Relaxed crystal structures

TiSe (P-6m2), relaxed in r2SCAN:
{"group": "P-6m2", "cell": {"a": 3.418, "c": 3.38}, "sites": [["Ti", "1a", 0, 0, 0], ["Se", "1d", "1/3", "2/3", 0.5]]}

ZrTe (P-6m2), relaxed in PBEsol:
{"group": "P-6m2", "cell": {"a": 3.737, "c": 3.853}, "sites": [["Zr", "1a", 0, 0, 0], ["Te", "1d", "1/3", "2/3", 0.5]]}
